Relaxed structures from a DFT study of the reaction SiH2(g) + H* → SiH3* (insertion in a surface bond) at a surface Si atom on H-covered Si0.5Ge0.5(001)-2×1, strained to the lattice of Si (−2.0%)

They can include metastable forms and reference structures, such as a clean host or a free molecule. Learned potentials proposed many of the starting structures, and made any amorphous part.

A slab (Ge55H50Si58), relaxed in r2SCAN+rVV10 with the first 64 atoms held:
163
Lattice="15.3748 0 0 0 15.3748 0 0 0 27.5" pbc="T T F"
H 1.922 0.803 6.033
H 5.766 0.766 6
H 9.609 0.803 6.033
H 13.453 0.766 6
H 1.922 3.04 6.033
H 9.609 3.04 6.033
H 5.766 3.078 6
H 13.453 3.078 6
H 1.922 4.647 6.033
H 5.766 4.647 6.033
H 9.609 4.61 6
H 13.453 4.61 6
H 1.922 6.884 6.033
H 5.766 6.884 6.033
H 9.609 6.921 6
H 13.453 6.921 6
H 1.922 8.453 6
H 5.766 8.453 6
H 9.609 8.453 6
H 13.453 8.491 6.033
H 13.453 10.728 6.033
H 1.922 10.765 6
H 5.766 10.765 6
H 9.609 10.765 6
H 1.922 12.335 6.033
H 5.766 12.335 6.033
H 9.609 12.297 6
H 13.453 12.335 6.033
H 1.922 14.571 6.033
H 5.766 14.571 6.033
H 9.609 14.609 6
H 13.453 14.571 6.033
Si 1.922 1.922 7.018
Ge 5.766 1.922 7.018
Si 9.609 1.922 7.018
Ge 13.453 1.922 7.018
Si 1.922 5.766 7.018
Si 5.766 5.766 7.018
Ge 9.609 5.766 7.018
Ge 13.453 5.766 7.018
Ge 1.922 9.609 7.018
Ge 5.766 9.609 7.018
Ge 9.609 9.609 7.018
Si 13.453 9.609 7.018
Si 1.922 13.453 7.018
Si 5.766 13.453 7.018
Ge 9.609 13.453 7.018
Si 13.453 13.453 7.018
Si 0 1.922 8.424
Ge 3.844 1.922 8.424
Si 7.687 1.922 8.424
Ge 11.531 1.922 8.424
Ge 0 5.766 8.424
Si 3.844 5.766 8.424
Ge 7.687 5.766 8.424
Ge 11.531 5.766 8.424
Ge 0 9.609 8.424
Si 3.844 9.609 8.424
Si 7.687 9.609 8.424
Si 11.531 9.609 8.424
Ge 0 13.453 8.424
Ge 3.844 13.453 8.424
Si 7.687 13.453 8.424
Si 11.531 13.453 8.424
Si 7.684 0.002 9.784
Si 15.341 0.028 9.811
Ge 7.656 3.818 9.834
Si 11.582 3.842 9.826
Ge 15.319 3.814 9.842
Si 3.867 3.87 9.789
Ge 3.845 7.69 9.816
Ge 7.683 7.715 9.844
Ge 11.55 7.718 9.844
Si 15.37 7.688 9.819
Ge 3.854 11.499 9.838
Si 7.69 11.529 9.781
Si 11.54 11.531 9.778
Si 15.36 11.529 9.82
Ge 3.843 0 9.868
Ge 11.561 15.344 9.859
Si 1.894 7.713 11.144
Si 1.89 11.508 11.144
Si 9.613 11.535 11.103
Si 9.575 15.362 11.15
Si 1.869 0.02 11.154
Ge 1.951 3.823 11.155
Ge 9.644 3.814 11.166
Si 9.616 7.724 11.186
Si 13.491 0.001 11.29
Ge 5.721 3.847 11.309
Si 13.422 3.815 11.298
Ge 5.758 7.699 11.331
Ge 13.498 7.706 11.303
Ge 5.811 11.52 11.292
Ge 13.446 11.541 11.264
Ge 5.807 15.371 11.3
Si 1.926 1.898 12.513
Si 9.599 1.878 12.505
Ge 1.914 5.798 12.518
Ge 9.626 5.789 12.531
Si 1.906 9.611 12.482
Si 9.606 9.646 12.476
Ge 1.901 13.448 12.487
Si 9.586 13.438 12.453
Si 13.444 1.907 12.683
Si 13.488 9.63 12.723
Si 13.487 13.475 12.695
Ge 5.726 1.919 12.793
Ge 13.487 5.735 12.753
Ge 5.765 5.77 12.805
Ge 5.772 9.617 12.821
Ge 5.781 13.443 12.791
Ge 11.448 13.458 13.948
Ge 0.065 1.949 14
Si 3.684 1.903 14.044
Ge 11.447 1.925 14.002
Si 0.102 9.612 13.98
Si 3.682 9.603 14.016
Si 7.852 9.628 14.033
Ge 11.457 9.594 13.986
Si 0.067 13.42 14.009
Si 3.716 13.442 14.03
Si 7.843 13.429 14.019
Ge 7.804 1.894 14.069
Si 0.112 5.776 14.061
Ge 3.727 5.803 14.127
Ge 7.809 5.798 14.128
Ge 11.465 5.772 14.109
Si 0.641 11.514 15.236
Ge 3.083 3.807 15.344
Si 10.883 3.821 15.316
Si 0.651 3.864 15.291
Si 0.662 7.72 15.253
Si 10.839 7.721 15.305
Si 3.063 7.755 15.31
Si 8.444 7.762 15.327
Ge 3.082 11.525 15.284
Si 8.412 11.536 15.266
Ge 10.845 11.536 15.289
Ge 0.637 15.342 15.294
Si 8.403 15.313 15.288
Ge 3.125 15.351 15.312
Ge 10.833 15.357 15.307
Ge 8.455 3.826 15.39
H 0.085 7.76 16.629
H 0.071 11.492 16.615
H 7.843 11.548 16.646
H 0.067 3.833 16.664
H 11.476 3.756 16.683
H 3.575 7.821 16.709
H 11.401 7.796 16.687
H 3.639 11.505 16.714
H 11.447 11.565 16.701
H 7.838 15.284 16.669
H 11.439 15.32 16.718
H 0.055 15.357 16.715
H 3.685 15.352 16.741
H 3.643 3.761 16.774
H 7.896 3.785 16.82
Si 7.63 7.846 17.516
H 6.146 7.943 17.523
H 8.032 6.617 18.249
H 8.189 9.026 18.226

A slab (Ge55H50Si58), relaxed in r2SCAN+rVV10 with the first 64 atoms held:
163
Lattice="15.3748 0 0 0 15.3748 0 0 0 27.5" pbc="T T F"
H 1.922 0.803 6.033
H 5.766 0.766 6
H 9.609 0.803 6.033
H 13.453 0.766 6
H 1.922 3.04 6.033
H 9.609 3.04 6.033
H 5.766 3.078 6
H 13.453 3.078 6
H 1.922 4.647 6.033
H 5.766 4.647 6.033
H 9.609 4.61 6
H 13.453 4.61 6
H 1.922 6.884 6.033
H 5.766 6.884 6.033
H 9.609 6.921 6
H 13.453 6.921 6
H 1.922 8.453 6
H 5.766 8.453 6
H 9.609 8.453 6
H 13.453 8.491 6.033
H 13.453 10.728 6.033
H 1.922 10.765 6
H 5.766 10.765 6
H 9.609 10.765 6
H 1.922 12.335 6.033
H 5.766 12.335 6.033
H 9.609 12.297 6
H 13.453 12.335 6.033
H 1.922 14.571 6.033
H 5.766 14.571 6.033
H 9.609 14.609 6
H 13.453 14.571 6.033
Si 1.922 1.922 7.018
Ge 5.766 1.922 7.018
Si 9.609 1.922 7.018
Ge 13.453 1.922 7.018
Si 1.922 5.766 7.018
Si 5.766 5.766 7.018
Ge 9.609 5.766 7.018
Ge 13.453 5.766 7.018
Ge 1.922 9.609 7.018
Ge 5.766 9.609 7.018
Ge 9.609 9.609 7.018
Si 13.453 9.609 7.018
Si 1.922 13.453 7.018
Si 5.766 13.453 7.018
Ge 9.609 13.453 7.018
Si 13.453 13.453 7.018
Si 0 1.922 8.424
Ge 3.844 1.922 8.424
Si 7.687 1.922 8.424
Ge 11.531 1.922 8.424
Ge 0 5.766 8.424
Si 3.844 5.766 8.424
Ge 7.687 5.766 8.424
Ge 11.531 5.766 8.424
Ge 0 9.609 8.424
Si 3.844 9.609 8.424
Si 7.687 9.609 8.424
Si 11.531 9.609 8.424
Ge 0 13.453 8.424
Ge 3.844 13.453 8.424
Si 7.687 13.453 8.424
Si 11.531 13.453 8.424
Si 7.684 0.002 9.784
Si 15.341 0.028 9.811
Ge 7.656 3.818 9.835
Si 11.582 3.842 9.826
Ge 15.319 3.814 9.842
Si 3.867 3.869 9.789
Ge 3.845 7.69 9.816
Ge 7.683 7.715 9.844
Ge 11.55 7.718 9.843
Si 15.37 7.688 9.819
Ge 3.854 11.499 9.838
Si 7.69 11.529 9.781
Si 11.54 11.531 9.778
Si 15.36 11.529 9.82
Ge 3.843 0 9.868
Ge 11.561 15.344 9.859
Si 1.894 7.713 11.144
Si 1.89 11.508 11.144
Si 9.613 11.535 11.103
Si 9.574 15.362 11.15
Si 1.869 0.02 11.154
Ge 1.951 3.824 11.155
Ge 9.644 3.814 11.166
Si 9.616 7.724 11.185
Si 13.491 0.001 11.29
Ge 5.721 3.848 11.309
Si 13.422 3.815 11.298
Ge 5.758 7.699 11.33
Ge 13.498 7.706 11.303
Ge 5.811 11.52 11.292
Ge 13.446 11.541 11.263
Ge 5.807 15.371 11.3
Si 1.926 1.898 12.513
Si 9.599 1.878 12.505
Ge 1.914 5.798 12.518
Ge 9.627 5.789 12.531
Si 1.906 9.611 12.482
Si 9.606 9.646 12.475
Ge 1.9 13.448 12.487
Si 9.586 13.438 12.453
Si 13.444 1.907 12.683
Si 13.488 9.63 12.723
Si 13.487 13.475 12.695
Ge 5.726 1.919 12.793
Ge 13.487 5.735 12.753
Ge 5.764 5.771 12.805
Ge 5.772 9.617 12.82
Ge 5.781 13.443 12.791
Ge 11.448 13.458 13.948
Ge 0.065 1.949 14
Si 3.684 1.903 14.044
Ge 11.447 1.925 14.002
Si 0.101 9.612 13.979
Si 3.681 9.603 14.016
Si 7.851 9.628 14.031
Ge 11.457 9.594 13.986
Si 0.067 13.42 14.009
Si 3.716 13.442 14.03
Si 7.843 13.429 14.02
Ge 7.804 1.894 14.07
Si 0.112 5.776 14.06
Ge 3.727 5.803 14.128
Ge 7.809 5.798 14.126
Ge 11.465 5.772 14.109
Si 0.641 11.514 15.236
Ge 3.083 3.807 15.344
Si 10.883 3.821 15.316
Si 0.651 3.864 15.291
Si 0.662 7.72 15.252
Si 10.84 7.721 15.306
Si 3.062 7.755 15.31
Si 8.444 7.762 15.326
Ge 3.082 11.525 15.284
Si 8.411 11.535 15.266
Ge 10.845 11.536 15.289
Ge 0.637 15.342 15.294
Si 8.403 15.313 15.288
Ge 3.125 15.351 15.312
Ge 10.833 15.357 15.307
Ge 8.455 3.827 15.389
H 0.084 7.76 16.628
H 0.07 11.492 16.615
H 7.842 11.545 16.645
H 0.067 3.833 16.664
H 11.475 3.756 16.683
H 3.573 7.821 16.71
H 11.402 7.796 16.688
H 3.638 11.505 16.714
H 11.446 11.564 16.702
H 7.838 15.284 16.669
H 11.439 15.32 16.717
H 0.054 15.357 16.715
H 3.685 15.352 16.741
H 3.642 3.761 16.774
H 7.896 3.787 16.819
Si 7.603 7.837 17.5
H 6.119 7.931 17.472
H 7.989 6.604 18.236
H 8.142 9.015 18.229
